Relaxed structures: P-62m Pd2Si(10-10) on Cmm2 V2MoO8(010)

3 cells of Pd2Si(10-10) on 5 of V2MoO8(010), with [0001] along [100]; the film is strained by +4.7% and +3.1% in the plane and −4.9% along its normal. The learned potential PET-MAD placed the film on the substrate, for up to three pairs of terminations. DFT then relaxed up to 6 Å on each side of the interface, with the rest of the substrate held and the rest of the film rigid, and the same atoms of each slab alone.

The strained slab of P-62m Pd2Si(10-10) alone (54 Pd and 27 Si atoms), relaxed in r2SCAN+rVV10:
81
Lattice="3.6542 0 0 0 19.9956 0 0 0 28" pbc="T T F"
Si 1.514 4.043 6.79
Pd 3.341 5.671 6.754
Si 1.514 10.71 6.79
Pd 3.341 12.338 6.756
Si 1.514 17.375 6.79
Pd 3.341 19.003 6.755
Pd 1.514 1.333 6.998
Pd 1.514 7.996 6.998
Pd 1.514 14.664 6.998
Pd 3.341 3.154 8.006
Pd 3.341 9.819 8.004
Pd 3.341 16.485 8.005
Si 3.341 0.741 8.386
Si 3.341 7.405 8.386
Si 3.341 14.072 8.386
Pd 1.514 5.088 8.995
Pd 1.514 11.751 8.997
Pd 1.514 18.418 8.996
Pd 1.514 1.999 9.895
Pd 1.514 8.666 9.895
Pd 1.514 15.33 9.895
Si 3.34 4.062 10.285
Si 3.341 10.726 10.284
Si 3.341 17.392 10.285
Pd 3.341 6.54 10.575
Pd 3.342 13.205 10.575
Pd 3.342 19.87 10.575
Si 1.515 0.724 12.019
Pd 3.341 2.466 12.019
Pd 1.513 4.74 12.018
Si 1.515 7.389 12.019
Pd 3.341 9.131 12.019
Pd 1.513 11.405 12.018
Si 1.515 14.054 12.019
Pd 3.341 15.796 12.019
Pd 1.513 18.07 12.018
Pd 3.341 6.511 13.427
Pd 3.341 13.176 13.427
Pd 3.341 19.841 13.427
Si 3.334 4.101 13.76
Si 3.334 10.766 13.76
Si 3.334 17.432 13.76
Pd 1.514 1.965 14.164
Pd 1.514 8.63 14.164
Pd 1.514 15.296 14.164
Pd 1.514 5.299 15.201
Pd 1.514 11.964 15.201
Pd 1.514 18.63 15.201
Si 3.335 0.768 15.605
Si 3.335 7.434 15.605
Si 3.335 14.099 15.605
Pd 3.343 3.181 15.938
Pd 3.343 9.847 15.938
Pd 3.343 16.512 15.938
Pd 1.513 1.38 17.279
Si 1.516 4.063 17.32
Pd 1.513 8.046 17.279
Si 1.516 10.729 17.32
Pd 1.513 14.711 17.279
Si 1.516 17.394 17.32
Pd 3.341 5.811 17.388
Pd 3.341 12.476 17.388
Pd 3.341 19.142 17.388
Pd 3.34 3.121 18.687
Pd 3.34 9.786 18.687
Pd 3.34 16.451 18.687
Si 3.338 0.733 19.172
Si 3.338 7.398 19.172
Si 3.338 14.063 19.172
Pd 1.51 5.138 19.55
Pd 1.51 11.803 19.55
Pd 1.51 18.469 19.55
Pd 1.514 1.887 20.399
Pd 1.514 8.553 20.399
Pd 1.514 15.218 20.399
Si 3.333 4.049 20.844
Si 3.333 10.714 20.844
Si 3.333 17.379 20.844
Pd 3.338 6.405 21.234
Pd 3.338 13.07 21.234
Pd 3.338 19.736 21.234
